Relaxed structures from a DFT study of CH3CH2CH2CH3 adsorbed on Si-terminated hexagonal MoSi2(10-11)

They can include metastable forms and reference structures, such as a clean host or a free molecule. Learned potentials proposed many of the starting structures, and made any amorphous part.

A slab (C4H10Mo18Si42), relaxed in rev-vdW-DF2 with the first 27 atoms held:
74
Lattice="10.3614 0 0 -1.1248 10.3002 0 0 0 25" pbc="T T F"
Si 4.466 0.665 6
Si 9.451 2.389 6.018
Si 7.545 4.098 6
Si 2.169 5.822 6.018
Si 0.262 7.532 6
Si 5.248 9.255 6.018
Si 1.502 1.751 6.596
Si 4.58 5.184 6.596
Si 7.659 8.617 6.596
Si 7.383 1.099 7.139
Mo 5.476 2.832 7.148
Si 0.1 4.532 7.139
Mo 8.555 6.265 7.148
Si 3.179 7.965 7.139
Mo 1.273 9.699 7.148
Mo 9.818 0.487 7.717
Mo 2.536 3.92 7.717
Mo 5.614 7.354 7.717
Si 3.408 1.566 8.296
Mo 8.417 3.292 8.287
Si 6.487 4.999 8.296
Mo 1.134 6.726 8.287
Si -0.796 8.433 8.296
Mo 4.213 10.159 8.287
Si 0.491 2.657 8.839
Si 3.57 6.09 8.839
Si 6.649 9.524 8.839
Si 1.392 0.373 9.372
Si 6.364 2.105 9.431
Si 4.471 3.806 9.374
Si 9.443 5.538 9.431
Si 7.55 7.24 9.374
Si 2.16 8.971 9.429
Si 8.768 1.481 10.085
Si 1.485 4.914 10.084
Si 4.565 8.348 10.085
Mo 2.343 2.558 10.475
Mo 5.423 5.991 10.475
Mo 8.499 9.425 10.478
Si 4.274 0.842 10.589
Si 7.353 4.274 10.591
Si 0.071 7.707 10.591
Mo 6.703 0.192 11.18
Mo 9.782 3.624 11.181
Mo 2.503 7.058 11.18
Mo 5.258 3.055 11.617
Mo 8.339 6.487 11.615
Mo 1.055 9.921 11.612
Si 0.317 1.279 11.832
Si 3.394 4.713 11.829
Si 6.479 8.149 11.833
Si 7.659 2.406 12.231
Si 0.379 5.838 12.234
Si 3.456 9.276 12.229
Si 8.777 0.02 12.83
Si 3.224 1.74 12.824
Si 1.489 3.451 12.824
Si 6.306 5.175 12.828
Si 4.577 6.888 12.818
Si 9.387 8.606 12.826
H 1.711 7.548 14.659
H 2.78 5.224 15.031
H 2.944 9.656 15.33
H 1.185 9.862 15.465
H 3.979 7.339 15.724
C 1.871 7.801 15.725
C 2.046 9.309 15.87
C 2.903 5.498 16.092
C 3.065 7.007 16.253
H 0.955 7.477 16.251
H 3.775 4.948 16.475
H 2.012 5.135 16.629
H 2.17 9.595 16.927
H 3.226 7.257 17.317

A slab (C4H10Mo18Si42), relaxed in rev-vdW-DF2 with the first 27 atoms held:
74
Lattice="10.3614 0 0 -1.1248 10.3002 0 0 0 25" pbc="T T F"
Si 4.466 0.665 6
Si 9.451 2.389 6.018
Si 7.545 4.098 6
Si 2.169 5.822 6.018
Si 0.262 7.532 6
Si 5.248 9.255 6.018
Si 1.502 1.751 6.596
Si 4.58 5.184 6.596
Si 7.659 8.617 6.596
Si 7.383 1.099 7.139
Mo 5.476 2.832 7.148
Si 0.1 4.532 7.139
Mo 8.555 6.265 7.148
Si 3.179 7.965 7.139
Mo 1.273 9.699 7.148
Mo 9.818 0.487 7.717
Mo 2.536 3.92 7.717
Mo 5.614 7.354 7.717
Si 3.408 1.566 8.296
Mo 8.417 3.292 8.287
Si 6.487 4.999 8.296
Mo 1.134 6.726 8.287
Si -0.796 8.433 8.296
Mo 4.213 10.159 8.287
Si 0.491 2.657 8.839
Si 3.57 6.09 8.839
Si 6.649 9.524 8.839
Si 1.391 0.373 9.375
Si 6.365 2.105 9.43
Si 4.47 3.806 9.373
Si 9.444 5.539 9.43
Si 7.549 7.24 9.373
Si 2.16 8.972 9.431
Si 8.771 1.478 10.081
Si 1.486 4.915 10.085
Si 4.564 8.35 10.086
Mo 2.342 2.558 10.479
Mo 5.421 5.993 10.477
Mo 8.501 9.423 10.477
Si 4.275 0.841 10.591
Si 7.353 4.277 10.585
Si 0.072 7.706 10.591
Mo 6.706 0.193 11.183
Mo 9.781 3.625 11.177
Mo 2.5 7.058 11.183
Mo 5.259 3.055 11.613
Mo 8.338 6.487 11.614
Mo 1.056 9.921 11.616
Si 0.314 1.28 11.839
Si 3.396 4.713 11.833
Si 6.476 8.146 11.832
Si 7.66 2.412 12.219
Si 0.376 5.837 12.235
Si 3.457 9.276 12.237
Si 8.779 0.013 12.825
Si 3.23 1.741 12.827
Si 1.489 3.453 12.831
Si 6.305 5.171 12.82
Si 4.574 6.886 12.83
Si 9.386 8.602 12.825
H 8.401 2.3 14.822
H 6.175 1.007 14.911
H 8.485 4.796 15.19
H 6.247 3.493 15.353
C 8.21 2.729 15.828
H -0.383 4.01 15.751
C 6.027 1.418 15.924
C 8.895 4.088 15.929
H 4.942 1.482 16.097
C 6.702 2.78 16.066
H 8.669 2.017 16.537
H 6.442 0.691 16.641
H 8.751 4.531 16.928
H 6.508 3.193 17.072

A slab (C4H10Mo18Si42), relaxed in rev-vdW-DF2 with the first 27 atoms held:
74
Lattice="10.3614 0 0 -1.1248 10.3002 0 0 0 25" pbc="T T F"
Si 4.466 0.665 6
Si 9.451 2.389 6.018
Si 7.545 4.098 6
Si 2.169 5.822 6.018
Si 0.262 7.532 6
Si 5.248 9.255 6.018
Si 1.502 1.751 6.596
Si 4.58 5.184 6.596
Si 7.659 8.617 6.596
Si 7.383 1.099 7.139
Mo 5.476 2.832 7.148
Si 0.1 4.532 7.139
Mo 8.555 6.265 7.148
Si 3.179 7.965 7.139
Mo 1.273 9.699 7.148
Mo 9.818 0.487 7.717
Mo 2.536 3.92 7.717
Mo 5.614 7.354 7.717
Si 3.408 1.566 8.296
Mo 8.417 3.292 8.287
Si 6.487 4.999 8.296
Mo 1.134 6.726 8.287
Si -0.796 8.433 8.296
Mo 4.213 10.159 8.287
Si 0.491 2.657 8.839
Si 3.57 6.09 8.839
Si 6.649 9.524 8.839
Si 1.391 0.373 9.373
Si 6.364 2.105 9.431
Si 4.471 3.806 9.373
Si 9.443 5.538 9.431
Si 7.549 7.24 9.373
Si 2.161 8.972 9.43
Si 8.768 1.482 10.086
Si 1.486 4.915 10.085
Si 4.565 8.348 10.086
Mo 2.343 2.558 10.476
Mo 5.423 5.991 10.476
Mo 8.499 9.426 10.477
Si 4.274 0.84 10.589
Si 7.354 4.274 10.591
Si 0.071 7.708 10.591
Mo 6.703 0.192 11.181
Mo 9.782 3.626 11.182
Mo 2.501 7.059 11.181
Mo 5.259 3.055 11.615
Mo 8.339 6.488 11.615
Mo 1.055 9.921 11.613
Si 0.318 1.28 11.834
Si 3.394 4.714 11.833
Si 6.478 8.149 11.833
Si 7.659 2.408 12.234
Si 0.379 5.84 12.233
Si 3.454 9.275 12.235
Si 8.777 0.023 12.829
Si 3.228 1.741 12.823
Si 1.493 3.45 12.826
Si 6.306 5.174 12.826
Si 4.575 6.888 12.82
Si 9.379 8.605 12.822
H 0.942 7.356 14.87
H 2.961 5.839 15.152
H 3.125 8.474 15.178
H 1.041 9.944 15.161
H 1.485 5.08 15.787
C 1.462 7.267 15.844
C 2.18 5.923 15.926
C 2.396 8.465 16.012
H 3.472 0.349 16.14
C 1.653 9.798 16.065
H 0.669 7.314 16.612
H 2.671 5.795 16.903
H 2.997 8.334 16.93
H 0.976 9.837 16.933

A slab (C4H10Mo18Si42), relaxed in rev-vdW-DF2 with the first 27 atoms held:
74
Lattice="10.3614 0 0 -1.1248 10.3002 0 0 0 25" pbc="T T F"
Si 4.466 0.665 6
Si 9.451 2.389 6.018
Si 7.545 4.098 6
Si 2.169 5.822 6.018
Si 0.262 7.532 6
Si 5.248 9.255 6.018
Si 1.502 1.751 6.596
Si 4.58 5.184 6.596
Si 7.659 8.617 6.596
Si 7.383 1.099 7.139
Mo 5.476 2.832 7.148
Si 0.1 4.532 7.139
Mo 8.555 6.265 7.148
Si 3.179 7.965 7.139
Mo 1.273 9.699 7.148
Mo 9.818 0.487 7.717
Mo 2.536 3.92 7.717
Mo 5.614 7.354 7.717
Si 3.408 1.566 8.296
Mo 8.417 3.292 8.287
Si 6.487 4.999 8.296
Mo 1.134 6.726 8.287
Si -0.796 8.433 8.296
Mo 4.213 10.159 8.287
Si 0.491 2.657 8.839
Si 3.57 6.09 8.839
Si 6.649 9.524 8.839
Si 1.391 0.373 9.373
Si 6.364 2.105 9.431
Si 4.47 3.806 9.374
Si 9.444 5.538 9.431
Si 7.549 7.239 9.373
Si 2.161 8.971 9.43
Si 8.769 1.482 10.086
Si 1.487 4.914 10.084
Si 4.566 8.346 10.083
Mo 2.343 2.558 10.479
Mo 5.423 5.99 10.476
Mo 8.499 9.426 10.477
Si 4.274 0.842 10.588
Si 7.354 4.274 10.591
Si 0.071 7.709 10.589
Mo 6.702 0.192 11.179
Mo 9.783 3.626 11.184
Mo 2.501 7.059 11.182
Mo 5.259 3.054 11.615
Mo 8.338 6.488 11.613
Mo 1.054 9.921 11.613
Si 0.318 1.28 11.833
Si 3.395 4.713 11.836
Si 6.476 8.149 11.835
Si 7.659 2.407 12.234
Si 0.378 5.842 12.228
Si 3.456 9.276 12.225
Si 8.775 0.022 12.829
Si 3.226 1.734 12.827
Si 1.495 3.452 12.83
Si 6.307 5.173 12.826
Si 4.576 6.886 12.821
Si 9.379 8.604 12.823
H 1.419 8.55 14.875
H 0.347 6.209 15.052
H 2.862 6.542 15.226
H 3.92 8.924 15.161
H 4.096 0 15.771
C 1.918 8.384 15.848
C 3.185 9.231 15.926
C 0.899 6.054 15.996
C 2.177 6.888 16.024
H 1.108 4.978 16.087
H 1.199 8.722 16.616
H 0.219 6.338 16.815
H 3.678 9.123 16.905
H 2.712 6.716 16.974

A slab (C4H10Mo18Si42), relaxed in rev-vdW-DF2 with the first 27 atoms held:
74
Lattice="10.3614 0 0 -1.1248 10.3002 0 0 0 25" pbc="T T F"
Si 4.466 0.665 6
Si 9.451 2.389 6.018
Si 7.545 4.098 6
Si 2.169 5.822 6.018
Si 0.262 7.532 6
Si 5.248 9.255 6.018
Si 1.502 1.751 6.596
Si 4.58 5.184 6.596
Si 7.659 8.617 6.596
Si 7.383 1.099 7.139
Mo 5.476 2.832 7.148
Si 0.1 4.532 7.139
Mo 8.555 6.265 7.148
Si 3.179 7.965 7.139
Mo 1.273 9.699 7.148
Mo 9.818 0.487 7.717
Mo 2.536 3.92 7.717
Mo 5.614 7.354 7.717
Si 3.408 1.566 8.296
Mo 8.417 3.292 8.287
Si 6.487 4.999 8.296
Mo 1.134 6.726 8.287
Si -0.796 8.433 8.296
Mo 4.213 10.159 8.287
Si 0.491 2.657 8.839
Si 3.57 6.09 8.839
Si 6.649 9.524 8.839
Si 1.392 0.373 9.373
Si 6.364 2.105 9.43
Si 4.47 3.806 9.373
Si 9.443 5.538 9.431
Si 7.55 7.24 9.373
Si 2.161 8.972 9.431
Si 8.768 1.482 10.086
Si 1.486 4.915 10.086
Si 4.565 8.348 10.085
Mo 2.342 2.559 10.477
Mo 5.422 5.991 10.476
Mo 8.502 9.425 10.476
Si 4.275 0.841 10.591
Si 7.353 4.274 10.589
Si 0.071 7.708 10.591
Mo 6.705 0.192 11.181
Mo 9.782 3.625 11.182
Mo 2.5 7.059 11.181
Mo 5.259 3.055 11.613
Mo 8.339 6.489 11.614
Mo 1.057 9.921 11.615
Si 0.321 1.282 11.833
Si 3.397 4.713 11.833
Si 6.474 8.147 11.833
Si 7.657 2.409 12.234
Si 0.377 5.841 12.235
Si 3.458 9.273 12.234
Si 8.778 0.022 12.82
Si 3.222 1.738 12.823
Si 1.495 3.456 12.829
Si 6.308 5.174 12.825
Si 4.572 6.883 12.826
Si 9.384 8.607 12.826
H 5.189 0.438 14.902
H 7.379 1.553 15.184
H 5.297 3.024 15.172
H 6.086 9.221 15.165
H 4.618 8.464 15.819
C 5.72 0.352 15.87
C 5.314 9.308 15.947
C 6.656 1.55 16.024
C 5.917 2.884 16.072
H 6.612 3.734 16.135
H 4.937 0.401 16.648
H 7.264 1.423 16.938
H 5.247 2.931 16.945
H 5.816 9.182 16.919
